Relaxed structures from a DFT study of these cases:
- a single Cu adatom on Si(111), with one CH3 on each top Si atom
- a 2-atom Cu cluster on Si(111), with one CH3 on each top Si atom
- a 3-atom Cu cluster on Si(111), with one CH3 on each top Si atom
- a 4-atom Cu cluster on Si(111), with one CH3 on each top Si atom
- a 5-atom Cu cluster on Si(111), with one CH3 on each top Si atom
- a 6-atom Cu cluster on Si(111), with one CH3 on each top Si atom

They can include metastable forms and reference structures, such as a clean host or a free molecule. Learned potentials proposed many of the starting structures, and made any amorphous part.

A slab (C9Cu5H36Si54, net moment 1 μB), relaxed in r2SCAN+rVV10 with the first 27 atoms held:
104
Lattice="11.531 0 0 -5.7655 9.9861 0 0 0 29.4" pbc="T T F"
H 1.919 1.111 2
H 5.762 1.111 2
H 9.606 1.111 2
H -0.003 4.44 2
H 3.841 4.44 2
H 7.684 4.44 2
H -1.925 7.769 2
H 1.919 7.769 2
H 5.762 7.769 2
Si 1.919 1.111 3.496
Si 5.762 1.111 3.496
Si 9.606 1.111 3.496
Si -0.003 4.44 3.496
Si 3.841 4.44 3.496
Si 7.684 4.44 3.496
Si -1.925 7.769 3.496
Si 1.919 7.769 3.496
Si 5.762 7.769 3.496
Si 3.841 0.002 4.28
Si 7.684 0.002 4.28
Si 11.528 0.002 4.28
Si 1.919 3.33 4.28
Si 5.762 3.33 4.28
Si 9.606 3.33 4.28
Si -0.003 6.659 4.28
Si 3.841 6.659 4.28
Si 7.684 6.659 4.28
Si 7.681 0.004 6.635
Si 11.525 0.003 6.635
Si 1.913 3.331 6.633
Si 5.761 3.331 6.634
Si 9.603 3.332 6.635
Si -3.846 6.662 6.632
Si -0.011 6.664 6.631
Si 3.838 6.663 6.633
Si -1.928 9.983 6.632
Si -0.01 2.223 7.429
Si 3.834 2.217 7.414
Si 7.679 2.223 7.429
Si -1.93 5.552 7.429
Si 1.909 5.556 7.414
Si 5.761 5.554 7.418
Si -3.853 8.881 7.429
Si -0.008 8.882 7.431
Si 3.835 8.883 7.428
Si -0.01 2.225 9.784
Si 3.833 2.204 9.764
Si 7.68 2.227 9.783
Si -1.93 5.556 9.785
Si 1.895 5.567 9.763
Si 5.774 5.565 9.77
Si -3.851 8.882 9.785
Si -0.009 8.883 9.787
Si 3.835 8.886 9.783
Si 3.829 4.445 10.481
Si 1.906 1.116 10.584
Si 5.757 1.119 10.582
Si 9.597 1.118 10.585
Si -0.012 4.444 10.582
Si 7.679 4.444 10.584
Si -1.933 7.774 10.586
Si 1.914 7.779 10.585
Si 5.752 7.779 10.584
C 3.785 4.438 12.403
C 1.904 1.106 12.489
C 5.735 1.127 12.489
C 9.59 1.115 12.49
C -0.004 4.445 12.487
C 7.68 4.443 12.487
C -1.942 7.769 12.49
C 1.899 7.782 12.491
C 5.739 7.761 12.488
H 4.417 3.592 12.727
H 2.752 4.312 12.738
H 4.186 5.425 12.712
H 2.512 0.287 12.877
H 6.345 0.317 12.891
H 10.182 0.287 12.884
H 0.891 0.98 12.875
H 4.721 1.003 12.874
H 8.575 1.016 12.879
H 2.301 2.036 12.902
H 10.008 2.043 12.884
H 6.128 2.066 12.889
H 0.594 3.621 12.883
H 8.315 3.646 12.878
H -1.015 4.338 12.883
H 6.68 4.292 12.902
H 0.409 5.376 12.882
H 8.053 5.39 12.882
H 6.333 6.937 12.888
H -1.325 6.958 12.882
H 2.512 6.98 12.909
H -2.953 7.637 12.879
H 0.886 7.658 12.876
H 4.726 7.654 12.882
H -1.551 8.708 12.886
H 2.289 8.726 12.876
H 6.149 8.689 12.893
Cu 4.288 4.586 14.48
Cu 5.285 2.833 15.774
Cu 3.902 6.462 15.907
Cu 5.814 5.1 16.137
Cu 3.6 4.237 16.642

A slab (C9Cu5H36Si54, net moment 1 μB), relaxed in r2SCAN+rVV10 with the first 27 atoms held:
104
Lattice="11.531 0 0 -5.7655 9.9861 0 0 0 29.4" pbc="T T F"
H 1.919 1.111 2
H 5.762 1.111 2
H 9.606 1.111 2
H -0.003 4.44 2
H 3.841 4.44 2
H 7.684 4.44 2
H -1.925 7.769 2
H 1.919 7.769 2
H 5.762 7.769 2
Si 1.919 1.111 3.496
Si 5.762 1.111 3.496
Si 9.606 1.111 3.496
Si -0.003 4.44 3.496
Si 3.841 4.44 3.496
Si 7.684 4.44 3.496
Si -1.925 7.769 3.496
Si 1.919 7.769 3.496
Si 5.762 7.769 3.496
Si 3.841 0.002 4.28
Si 7.684 0.002 4.28
Si 11.528 0.002 4.28
Si 1.919 3.33 4.28
Si 5.762 3.33 4.28
Si 9.606 3.33 4.28
Si -0.003 6.659 4.28
Si 3.841 6.659 4.28
Si 7.684 6.659 4.28
Si -0.002 0.003 6.629
Si 3.841 0.002 6.629
Si 7.682 0.001 6.623
Si 1.919 3.33 6.63
Si 5.761 3.329 6.629
Si 9.607 3.329 6.628
Si -3.845 6.659 6.63
Si -0.001 6.659 6.628
Si 3.839 6.659 6.629
Si -0.002 2.221 7.416
Si 3.839 2.221 7.417
Si 7.684 2.218 7.405
Si -1.922 5.549 7.411
Si 1.919 5.548 7.416
Si 5.762 5.55 7.409
Si -3.847 8.879 7.415
Si -0.002 8.878 7.409
Si 3.838 8.881 7.404
Si -0.001 2.222 9.767
Si 3.84 2.22 9.767
Si 7.681 2.204 9.753
Si -1.918 5.549 9.759
Si 1.918 5.548 9.768
Si 5.756 5.545 9.759
Si -3.839 8.882 9.766
Si -0.002 8.878 9.756
Si 3.826 8.885 9.751
Si 7.685 4.426 10.513
Si 5.752 7.777 10.513
Si 1.919 1.113 10.563
Si 5.759 1.107 10.557
Si 9.608 1.113 10.556
Si -0.002 4.439 10.565
Si 3.838 4.438 10.562
Si -1.918 7.768 10.551
Si 1.915 7.767 10.556
C 7.709 4.424 12.433
C -1.877 7.786 12.448
C 5.697 7.805 12.433
C 1.916 1.109 12.469
C 5.765 1.11 12.462
C 9.601 1.127 12.462
C 0.009 4.447 12.47
C 3.856 4.439 12.467
C 1.924 7.773 12.461
H 8.161 5.394 12.726
H 10.001 2.067 12.846
H 8.323 3.609 12.819
H 6.697 4.345 12.839
H 6.267 6.922 12.798
H -1.262 6.977 12.848
H 4.675 7.738 12.806
H -1.479 8.727 12.831
H 2.337 8.706 12.85
H 6.153 8.741 12.791
H 2.497 0.275 12.87
H 6.372 0.293 12.855
H 10.213 0.32 12.868
H 0.901 1.02 12.861
H 4.755 0.994 12.858
H 8.589 1.007 12.853
H 2.343 2.032 12.865
H 6.171 2.045 12.852
H 0.606 3.621 12.861
H 4.46 3.616 12.854
H 2.847 4.327 12.868
H -0.998 4.356 12.884
H 0.433 5.377 12.855
H 4.267 5.37 12.863
H 2.524 6.95 12.853
H -2.877 7.664 12.883
H 0.914 7.666 12.86
Cu 6.821 7.652 14.483
Cu 7.981 5.534 14.612
Cu -3.912 9.391 15.81
Cu -1.677 5.433 15.988
Cu -3.016 7.294 16.017

A slab (C9Cu5H36Si54, net moment 1 μB), relaxed in r2SCAN+rVV10 with the first 27 atoms held:
104
Lattice="11.531 0 0 -5.7655 9.9861 0 0 0 29.4" pbc="T T F"
H 1.919 1.111 2
H 5.762 1.111 2
H 9.606 1.111 2
H -0.003 4.44 2
H 3.841 4.44 2
H 7.684 4.44 2
H -1.925 7.769 2
H 1.919 7.769 2
H 5.762 7.769 2
Si 1.919 1.111 3.496
Si 5.762 1.111 3.496
Si 9.606 1.111 3.496
Si -0.003 4.44 3.496
Si 3.841 4.44 3.496
Si 7.684 4.44 3.496
Si -1.925 7.769 3.496
Si 1.919 7.769 3.496
Si 5.762 7.769 3.496
Si 3.841 0.002 4.28
Si 7.684 0.002 4.28
Si 11.528 0.002 4.28
Si 1.919 3.33 4.28
Si 5.762 3.33 4.28
Si 9.606 3.33 4.28
Si -0.003 6.659 4.28
Si 3.841 6.659 4.28
Si 7.684 6.659 4.28
Si 3.84 0 6.63
Si 7.684 0.002 6.63
Si 11.526 0.004 6.631
Si 1.918 3.33 6.631
Si 5.763 3.331 6.628
Si 9.605 3.33 6.631
Si -0.003 6.661 6.629
Si 3.843 6.66 6.627
Si 7.68 6.657 6.626
Si -0.004 2.223 7.422
Si 3.842 2.22 7.408
Si 7.682 2.221 7.413
Si 5.761 5.548 7.417
Si -1.929 5.552 7.406
Si 1.922 5.552 7.407
Si -3.85 8.875 7.407
Si -0.004 8.879 7.415
Si 3.84 8.877 7.412
Si -0.008 2.22 9.779
Si 3.856 2.227 9.758
Si 7.684 2.222 9.762
Si -1.939 5.557 9.754
Si 1.93 5.56 9.756
Si 5.763 5.551 9.77
Si -3.85 8.867 9.756
Si -0.003 8.88 9.767
Si 3.841 8.877 9.761
Si 1.934 1.106 10.514
Si -0.004 4.46 10.514
Si 5.768 1.111 10.56
Si 9.596 1.104 10.557
Si 3.84 4.44 10.559
Si 7.683 4.438 10.56
Si -1.925 7.772 10.558
Si 1.919 7.774 10.559
Si 5.758 7.769 10.564
C 1.923 1.041 12.432
C -0.001 4.535 12.431
C 5.762 1.112 12.465
C 9.553 1.081 12.453
C 3.837 4.413 12.464
C 7.695 4.443 12.465
C 5.74 7.745 12.468
C -1.941 7.779 12.464
C 1.916 7.767 12.464
H 0.871 0.829 12.709
H 2.557 0.237 12.808
H 8.536 0.95 12.826
H 4.468 3.606 12.841
H 0.64 3.713 12.81
H -1.04 4.421 12.79
H 0.396 5.481 12.796
H 4.726 7.593 12.843
H -2.959 7.689 12.849
H 6.345 0.278 12.859
H 10.164 0.278 12.871
H 4.747 1.022 12.855
H 2.249 1.998 12.856
H 6.192 2.033 12.861
H 9.93 2.018 12.881
H 8.321 3.643 12.868
H 2.831 4.26 12.862
H 6.689 4.307 12.866
H 4.215 5.351 12.874
H 8.081 5.388 12.853
H 2.493 6.927 12.856
H 6.362 6.936 12.855
H -1.358 6.952 12.872
H 0.9 7.687 12.855
H -1.516 8.706 12.855
H 2.353 8.684 12.863
H 6.106 8.679 12.9
Cu 0.842 1.382 14.549
Cu -0.397 3.453 14.45
Cu 9.264 3.643 15.837
Cu -0.89 1.822 16.014
Cu 5.806 9.713 15.983

A slab (C9Cu5H36Si54, net moment 1 μB), relaxed in r2SCAN+rVV10 with the first 27 atoms held:
104
Lattice="11.531 0 0 -5.7655 9.9861 0 0 0 29.4" pbc="T T F"
H 1.919 1.111 2
H 5.762 1.111 2
H 9.606 1.111 2
H -0.003 4.44 2
H 3.841 4.44 2
H 7.684 4.44 2
H -1.925 7.769 2
H 1.919 7.769 2
H 5.762 7.769 2
Si 1.919 1.111 3.496
Si 5.762 1.111 3.496
Si 9.606 1.111 3.496
Si -0.003 4.44 3.496
Si 3.841 4.44 3.496
Si 7.684 4.44 3.496
Si -1.925 7.769 3.496
Si 1.919 7.769 3.496
Si 5.762 7.769 3.496
Si 3.841 0.002 4.28
Si 7.684 0.002 4.28
Si 11.528 0.002 4.28
Si 1.919 3.33 4.28
Si 5.762 3.33 4.28
Si 9.606 3.33 4.28
Si -0.003 6.659 4.28
Si 3.841 6.659 4.28
Si 7.684 6.659 4.28
Si 3.839 0.002 6.628
Si 7.683 0.001 6.628
Si 1.919 3.33 6.627
Si 5.76 3.33 6.628
Si 9.602 3.329 6.627
Si -0.005 6.661 6.627
Si 3.843 6.663 6.625
Si 7.68 6.66 6.626
Si 5.76 9.983 6.626
Si -0.005 2.216 7.401
Si 3.84 2.22 7.414
Si 7.681 2.22 7.413
Si -1.929 5.55 7.406
Si 5.76 5.549 7.413
Si 1.921 5.553 7.399
Si -3.848 8.878 7.414
Si -0.004 8.879 7.414
Si 3.838 8.879 7.418
Si -0.005 2.202 9.746
Si 1.933 5.561 9.744
Si 3.839 2.221 9.763
Si 7.679 2.222 9.761
Si -1.943 5.558 9.753
Si 5.758 5.553 9.76
Si -3.851 8.879 9.763
Si -0.005 8.882 9.762
Si 3.838 8.879 9.768
Si -0.001 4.439 10.464
Si 1.92 1.111 10.556
Si 5.76 1.113 10.557
Si 9.599 1.114 10.556
Si 3.84 4.439 10.553
Si 7.675 4.439 10.552
Si -1.927 7.774 10.552
Si 1.913 7.773 10.56
Si 5.76 7.769 10.559
C 0.06 4.441 12.386
C 1.913 1.105 12.461
C 5.757 1.112 12.462
C 9.61 1.118 12.462
C 3.832 4.442 12.459
C 7.664 4.438 12.454
C -1.924 7.761 12.456
C 1.918 7.774 12.466
C 5.766 7.76 12.463
H -0.575 3.598 12.729
H 1.09 4.308 12.723
H -0.325 5.433 12.699
H 1.317 0.277 12.848
H 7.042 3.632 12.847
H 7.279 5.38 12.85
H 5.154 0.29 12.852
H 8.998 0.304 12.857
H 2.927 0.996 12.852
H 6.769 1.004 12.857
H 10.622 0.992 12.851
H 1.499 2.029 12.869
H 5.346 2.044 12.853
H 9.215 2.053 12.868
H 3.243 3.613 12.856
H 4.845 4.346 12.853
H 8.666 4.301 12.872
H 3.412 5.37 12.852
H -2.517 6.936 12.855
H 5.167 6.934 12.851
H 1.315 6.962 12.88
H 6.779 7.648 12.853
H -0.91 7.653 12.851
H 2.931 7.662 12.856
H -2.335 8.688 12.861
H 1.512 8.708 12.858
H 5.353 8.688 12.862
Cu -0.618 4.574 14.41
Cu -1.486 2.776 15.728
Cu -0.738 6.588 15.7
Cu -2.412 4.936 15.85
Cu -0.175 4.505 16.655

A slab (C9Cu5H36Si54, net moment 1 μB), relaxed in r2SCAN+rVV10 with the first 27 atoms held:
104
Lattice="11.531 0 0 -5.7655 9.9861 0 0 0 29.4" pbc="T T F"
H 1.919 1.111 2
H 5.762 1.111 2
H 9.606 1.111 2
H -0.003 4.44 2
H 3.841 4.44 2
H 7.684 4.44 2
H -1.925 7.769 2
H 1.919 7.769 2
H 5.762 7.769 2
Si 1.919 1.111 3.496
Si 5.762 1.111 3.496
Si 9.606 1.111 3.496
Si -0.003 4.44 3.496
Si 3.841 4.44 3.496
Si 7.684 4.44 3.496
Si -1.925 7.769 3.496
Si 1.919 7.769 3.496
Si 5.762 7.769 3.496
Si 3.841 0.002 4.28
Si 7.684 0.002 4.28
Si 11.528 0.002 4.28
Si 1.919 3.33 4.28
Si 5.762 3.33 4.28
Si 9.606 3.33 4.28
Si -0.003 6.659 4.28
Si 3.841 6.659 4.28
Si 7.684 6.659 4.28
Si 3.84 0.003 6.628
Si 11.526 0.003 6.629
Si -1.924 3.33 6.628
Si 1.917 3.331 6.629
Si 5.76 3.328 6.627
Si -0.002 6.661 6.627
Si 3.835 6.66 6.627
Si 7.682 6.662 6.628
Si 1.92 9.982 6.625
Si -0.003 2.221 7.417
Si 3.839 2.221 7.415
Si 7.685 2.215 7.4
Si 1.916 5.549 7.417
Si -1.925 5.552 7.407
Si 5.758 5.55 7.402
Si -3.849 8.88 7.413
Si -0.003 8.88 7.412
Si 3.842 8.877 7.417
Si 7.686 2.204 9.745
Si 5.743 5.56 9.748
Si -0.002 2.224 9.767
Si 3.839 2.222 9.764
Si -1.912 5.562 9.756
Si 1.916 5.553 9.767
Si -3.848 8.883 9.761
Si 0.001 8.882 9.76
Si 3.84 8.879 9.768
Si 7.679 4.439 10.468
Si -1.924 7.781 10.548
Si 1.919 1.113 10.558
Si 5.761 1.114 10.555
Si 9.61 1.112 10.558
Si -0.003 4.441 10.562
Si 3.836 4.44 10.558
Si 1.917 7.771 10.559
Si 5.766 7.772 10.557
C 7.652 4.373 12.39
C 1.926 1.11 12.463
C 5.769 1.12 12.461
C 9.612 1.087 12.463
C -0.023 4.442 12.467
C 3.829 4.446 12.464
C 5.783 7.732 12.461
C -1.919 7.795 12.451
C 1.909 7.771 12.464
H 7.018 3.544 12.71
H 8.707 4.2 12.696
H 7.253 5.342 12.747
H 9.001 0.266 12.843
H 2.942 1.01 12.848
H 10.626 0.954 12.846
H 3.42 5.381 12.849
H 5.162 6.921 12.846
H 6.796 7.58 12.845
H -2.316 8.736 12.835
H 1.336 0.281 12.857
H 5.185 0.287 12.857
H 6.784 1.031 12.855
H 1.507 2.037 12.859
H 5.337 2.042 12.856
H 9.223 2.013 12.892
H -0.611 3.61 12.863
H 3.219 3.63 12.853
H 4.835 4.332 12.874
H 0.985 4.35 12.873
H -0.456 5.364 12.863
H -2.533 6.991 12.869
H 1.297 6.955 12.853
H -0.911 7.668 12.85
H 2.918 7.652 12.861
H 1.504 8.706 12.853
H 5.409 8.665 12.885
Cu 8.132 4.759 14.435
Cu -3.365 6.922 15.485
Cu -1.794 5.254 16.038
Cu 8.733 3.123 16.06
Cu 7.404 4.999 16.601

A slab (C9Cu5H36Si54, net moment 1 μB), relaxed in r2SCAN+rVV10 with the first 27 atoms held:
104
Lattice="11.531 0 0 -5.7655 9.9861 0 0 0 29.4" pbc="T T F"
H 1.919 1.111 2
H 5.762 1.111 2
H 9.606 1.111 2
H -0.003 4.44 2
H 3.841 4.44 2
H 7.684 4.44 2
H -1.925 7.769 2
H 1.919 7.769 2
H 5.762 7.769 2
Si 1.919 1.111 3.496
Si 5.762 1.111 3.496
Si 9.606 1.111 3.496
Si -0.003 4.44 3.496
Si 3.841 4.44 3.496
Si 7.684 4.44 3.496
Si -1.925 7.769 3.496
Si 1.919 7.769 3.496
Si 5.762 7.769 3.496
Si 3.841 0.002 4.28
Si 7.684 0.002 4.28
Si 11.528 0.002 4.28
Si 1.919 3.33 4.28
Si 5.762 3.33 4.28
Si 9.606 3.33 4.28
Si -0.003 6.659 4.28
Si 3.841 6.659 4.28
Si 7.684 6.659 4.28
Si 3.841 0.001 6.629
Si 7.683 0 6.628
Si 11.529 0.002 6.629
Si 1.92 3.329 6.629
Si 5.761 3.33 6.628
Si 9.606 3.329 6.63
Si -0.002 6.66 6.629
Si 3.842 6.66 6.622
Si 7.684 6.661 6.628
Si -0.002 2.221 7.415
Si 3.841 2.22 7.416
Si 7.682 2.219 7.41
Si -1.925 5.549 7.41
Si 1.922 5.55 7.405
Si 5.761 5.551 7.406
Si -3.846 8.879 7.415
Si -0.004 8.878 7.416
Si 3.84 8.876 7.407
Si -0.003 2.213 9.766
Si 3.841 2.218 9.766
Si 7.681 2.216 9.758
Si -1.925 5.557 9.761
Si 1.931 5.558 9.752
Si 5.751 5.56 9.754
Si -3.847 8.879 9.766
Si -0.003 8.88 9.767
Si 3.84 8.876 9.753
Si 9.601 1.104 10.546
Si 0.009 4.444 10.518
Si 7.673 4.445 10.519
Si 1.921 1.11 10.561
Si 5.762 1.111 10.564
Si 3.842 4.437 10.556
Si -1.925 7.772 10.561
Si 1.92 7.772 10.556
Si 5.76 7.774 10.556
C 9.594 1.06 12.441
C 7.658 4.431 12.437
C 0.056 4.482 12.437
C 1.921 1.114 12.467
C 5.766 1.1 12.47
C 3.857 4.435 12.462
C -1.931 7.76 12.467
C 1.922 7.762 12.461
C 5.76 7.77 12.461
H 8.269 3.562 12.748
H 10.226 0.258 12.828
H 8.588 0.913 12.84
H 0.645 3.624 12.8
H 4.475 3.621 12.845
H 6.645 4.309 12.823
H -0.991 4.426 12.805
H 8.093 5.348 12.841
H 0.505 5.404 12.809
H 2.523 6.937 12.849
H 2.499 0.277 12.863
H 6.35 0.262 12.856
H 0.907 1.038 12.869
H 4.751 1.008 12.863
H 2.36 2.035 12.858
H 6.201 2.014 12.88
H 9.968 1.996 12.876
H 2.853 4.305 12.869
H 4.256 5.372 12.854
H -1.333 6.937 12.863
H 6.367 6.951 12.852
H -2.946 7.652 12.854
H 0.909 7.654 12.853
H 4.749 7.653 12.854
H -1.521 8.69 12.865
H 2.334 8.69 12.861
H 6.165 8.703 12.857
Cu -0.623 3.549 14.485
Cu 8.506 3.617 14.683
Cu 0.508 1.901 15.69
Cu 7.496 1.939 15.939
Cu 9.78 2.163 15.96

A slab (C9Cu5H36Si54, net moment 1 μB), relaxed in r2SCAN+rVV10 with the first 27 atoms held:
104
Lattice="11.531 0 0 -5.7655 9.9861 0 0 0 29.4" pbc="T T F"
H 1.919 1.111 2
H 5.762 1.111 2
H 9.606 1.111 2
H -0.003 4.44 2
H 3.841 4.44 2
H 7.684 4.44 2
H -1.925 7.769 2
H 1.919 7.769 2
H 5.762 7.769 2
Si 1.919 1.111 3.496
Si 5.762 1.111 3.496
Si 9.606 1.111 3.496
Si -0.003 4.44 3.496
Si 3.841 4.44 3.496
Si 7.684 4.44 3.496
Si -1.925 7.769 3.496
Si 1.919 7.769 3.496
Si 5.762 7.769 3.496
Si 3.841 0.002 4.28
Si 7.684 0.002 4.28
Si 11.528 0.002 4.28
Si 1.919 3.33 4.28
Si 5.762 3.33 4.28
Si 9.606 3.33 4.28
Si -0.003 6.659 4.28
Si 3.841 6.659 4.28
Si 7.684 6.659 4.28
Si 3.839 0.001 6.626
Si 7.684 0.002 6.627
Si 11.528 0.002 6.628
Si -1.923 3.333 6.626
Si 1.914 3.331 6.622
Si 5.761 3.331 6.627
Si -0.004 6.656 6.626
Si 3.84 6.659 6.628
Si 7.683 6.659 6.629
Si -0.004 2.221 7.415
Si 3.834 2.223 7.401
Si 7.688 2.224 7.405
Si 1.918 5.547 7.411
Si 5.763 5.549 7.416
Si -1.926 5.551 7.417
Si -3.847 8.878 7.415
Si -0.004 8.874 7.405
Si 3.841 8.878 7.411
Si 3.832 2.226 9.742
Si 7.689 2.225 9.749
Si -0.002 8.875 9.75
Si -0.001 2.221 9.765
Si -1.925 5.548 9.77
Si 1.92 5.543 9.758
Si 5.762 5.549 9.765
Si -3.848 8.88 9.765
Si 3.844 8.878 9.759
Si 5.758 1.117 10.501
Si 9.606 1.111 10.547
Si 1.922 7.764 10.535
Si 1.922 1.113 10.556
Si -0.001 4.44 10.558
Si 3.842 4.437 10.554
Si 7.683 4.438 10.558
Si -1.924 7.771 10.551
Si 5.763 7.768 10.556
C 5.738 1.136 12.392
C 1.923 7.759 12.443
C 1.921 1.112 12.462
C 9.602 1.118 12.459
C -0.001 4.444 12.464
C 3.842 4.43 12.46
C 7.687 4.435 12.471
C -1.919 7.785 12.47
C 5.757 7.767 12.463
H 5.104 0.34 12.794
H 8.988 0.297 12.848
H 6.737 0.989 12.811
H 5.359 2.083 12.781
H 9.188 2.056 12.84
H 1.317 6.94 12.837
H -0.893 7.691 12.847
H 2.937 7.654 12.837
H -2.336 8.729 12.837
H 1.509 8.698 12.828
H 1.313 0.292 12.85
H 2.931 1 12.862
H 10.612 1.003 12.859
H 1.512 2.045 12.854
H -0.616 3.634 12.86
H 3.236 3.611 12.851
H 7.102 3.594 12.863
H 1.009 4.321 12.857
H 4.854 4.31 12.854
H 8.703 4.343 12.86
H -0.398 5.384 12.854
H 3.439 5.364 12.854
H 7.256 5.358 12.864
H 5.154 6.946 12.852
H -2.511 6.965 12.879
H 6.769 7.656 12.858
H 5.346 8.699 12.856
Cu -0.943 8.935 14.98
Cu 8.275 0.925 15.148
Cu 1.365 8.859 15.178
Cu 7.049 2.881 15.299
Cu 5.973 0.862 15.555

A slab (C9Cu5H36Si54, net moment 1 μB), relaxed in PBEsol with the first 27 atoms held:
104
Lattice="11.531 0 0 -5.7655 9.9861 0 0 0 29.4" pbc="T T F"
H 1.919 1.111 2
H 5.762 1.111 2
H 9.606 1.111 2
H -0.003 4.44 2
H 3.841 4.44 2
H 7.684 4.44 2
H -1.925 7.769 2
H 1.919 7.769 2
H 5.762 7.769 2
Si 1.919 1.111 3.496
Si 5.762 1.111 3.496
Si 9.606 1.111 3.496
Si -0.003 4.44 3.496
Si 3.841 4.44 3.496
Si 7.684 4.44 3.496
Si -1.925 7.769 3.496
Si 1.919 7.769 3.496
Si 5.762 7.769 3.496
Si 3.841 0.002 4.28
Si 7.684 0.002 4.28
Si 11.528 0.002 4.28
Si 1.919 3.33 4.28
Si 5.762 3.33 4.28
Si 9.606 3.33 4.28
Si -0.003 6.659 4.28
Si 3.841 6.659 4.28
Si 7.684 6.659 4.28
Si 3.836 -0.001 6.625
Si 7.682 0 6.626
Si 11.529 -0.001 6.626
Si 1.92 3.328 6.619
Si 5.761 3.329 6.626
Si 9.604 3.331 6.626
Si -0.005 6.656 6.625
Si 3.842 6.656 6.626
Si 7.684 6.657 6.627
Si -0.002 2.221 7.396
Si 3.838 2.218 7.403
Si 7.683 2.219 7.407
Si -1.926 5.549 7.411
Si 1.919 5.545 7.399
Si 5.764 5.547 7.41
Si -3.848 8.874 7.412
Si -0.007 8.876 7.403
Si 3.839 8.877 7.404
Si 0.011 2.228 9.74
Si 3.841 2.216 9.747
Si 1.923 5.526 9.745
Si -0.012 8.878 9.749
Si 7.677 2.227 9.755
Si 5.764 5.547 9.759
Si -1.926 5.552 9.759
Si -3.847 8.876 9.763
Si 3.848 8.875 9.753
Si 1.92 1.109 10.545
Si 5.76 1.11 10.546
Si 9.615 1.123 10.504
Si -0.007 4.439 10.549
Si 3.847 4.431 10.546
Si 1.916 7.751 10.493
Si 7.687 4.442 10.552
Si -1.927 7.768 10.56
Si 5.763 7.764 10.554
C 1.892 1.113 12.449
C 5.689 1.114 12.441
C 9.665 1.146 12.427
C 1.864 7.737 12.42
C 0.005 4.43 12.455
C 3.841 4.419 12.45
C 7.702 4.409 12.456
C 5.736 7.749 12.458
C -1.917 7.752 12.464
H 1.411 8.736 12.678
H 9.12 0.217 12.772
H 1.257 0.299 12.833
H 4.956 0.374 12.797
H 10.7 1.112 12.799
H 1.498 2.066 12.836
H 5.387 2.098 12.831
H 9.168 2.076 12.79
H 3.209 3.605 12.837
H 7.111 3.564 12.845
H 1.026 4.284 12.842
H 4.859 4.273 12.848
H 8.73 4.297 12.836
H 1.223 6.914 12.774
H 5.075 6.952 12.833
H 2.886 7.638 12.832
H 6.659 0.856 12.92
H 2.902 0.973 12.865
H -0.625 3.62 12.854
H 7.287 5.334 12.885
H -0.381 5.378 12.861
H 3.454 5.368 12.853
H -2.596 6.979 12.856
H -0.91 7.541 12.856
H 6.743 7.569 12.865
H -2.229 8.72 12.885
H 5.374 8.707 12.866
Cu 8.569 0.927 14.382
Cu 1.727 8.72 14.478
Cu 8.101 2.406 16.123
Cu 7.291 0.269 16.191
Cu 0.41 8.255 16.352

A slab (C9Cu5H36Si54, net moment 1 μB), relaxed in rev-vdW-DF2 with the first 27 atoms held:
104
Lattice="11.531 0 0 -5.7655 9.9861 0 0 0 29.4" pbc="T T F"
H 1.919 1.111 2
H 5.762 1.111 2
H 9.606 1.111 2
H -0.003 4.44 2
H 3.841 4.44 2
H 7.684 4.44 2
H -1.925 7.769 2
H 1.919 7.769 2
H 5.762 7.769 2
Si 1.919 1.111 3.496
Si 5.762 1.111 3.496
Si 9.606 1.111 3.496
Si -0.003 4.44 3.496
Si 3.841 4.44 3.496
Si 7.684 4.44 3.496
Si -1.925 7.769 3.496
Si 1.919 7.769 3.496
Si 5.762 7.769 3.496
Si 3.841 0.002 4.28
Si 7.684 0.002 4.28
Si 11.528 0.002 4.28
Si 1.919 3.33 4.28
Si 5.762 3.33 4.28
Si 9.606 3.33 4.28
Si -0.003 6.659 4.28
Si 3.841 6.659 4.28
Si 7.684 6.659 4.28
Si 3.84 0.001 6.636
Si 7.683 0.002 6.637
Si 11.528 0.002 6.636
Si 1.918 3.329 6.634
Si 5.761 3.33 6.636
Si 9.606 3.331 6.636
Si -0.003 6.657 6.636
Si 3.841 6.658 6.637
Si 7.684 6.659 6.637
Si -0.003 2.221 7.428
Si 3.839 2.22 7.426
Si 7.684 2.222 7.427
Si -1.926 5.549 7.43
Si 1.919 5.547 7.428
Si 5.762 5.549 7.432
Si -3.848 8.877 7.43
Si -0.004 8.876 7.426
Si 3.841 8.878 7.427
Si -0.002 2.223 9.784
Si 3.838 2.22 9.781
Si 7.681 2.22 9.783
Si -1.927 5.547 9.788
Si 1.919 5.544 9.784
Si 5.761 5.548 9.79
Si -3.849 8.877 9.788
Si -0.006 8.875 9.781
Si 3.842 8.877 9.784
Si 1.917 1.111 10.58
Si 5.758 1.108 10.569
Si 9.606 1.112 10.571
Si -0.004 4.441 10.585
Si 3.841 4.437 10.585
Si 7.682 4.437 10.585
Si -1.927 7.767 10.58
Si 1.918 7.765 10.567
Si 5.761 7.768 10.586
C 1.911 1.115 12.496
C 5.756 1.105 12.48
C 9.606 1.123 12.49
C -0.004 4.445 12.501
C 3.843 4.43 12.501
C 7.687 4.441 12.503
C -1.926 7.774 12.499
C 1.918 7.754 12.485
C 5.756 7.771 12.503
H 1.277 0.306 12.888
H 5.116 0.303 12.878
H 8.973 0.311 12.884
H 6.77 0.948 12.88
H 2.926 0.973 12.892
H 10.621 0.988 12.89
H 1.524 2.066 12.887
H 5.386 2.06 12.881
H 9.208 2.076 12.87
H -0.635 3.637 12.898
H 3.214 3.618 12.894
H 7.073 3.62 12.906
H 1.013 4.304 12.895
H 4.861 4.286 12.894
H 8.708 4.318 12.895
H -0.389 5.398 12.893
H 3.457 5.379 12.9
H 7.287 5.389 12.893
H 1.285 6.943 12.872
H -2.551 6.961 12.897
H 5.134 6.954 12.896
H -0.906 7.644 12.892
H 2.937 7.613 12.876
H 6.774 7.643 12.899
H -2.317 8.726 12.886
H 1.528 8.708 12.876
H 5.357 8.718 12.896
Cu 8.418 1.044 15.436
Cu 1.596 8.898 15.405
Cu -0.728 8.788 15.665
Cu 7.1 2.955 15.759
Cu 6.09 0.863 15.861
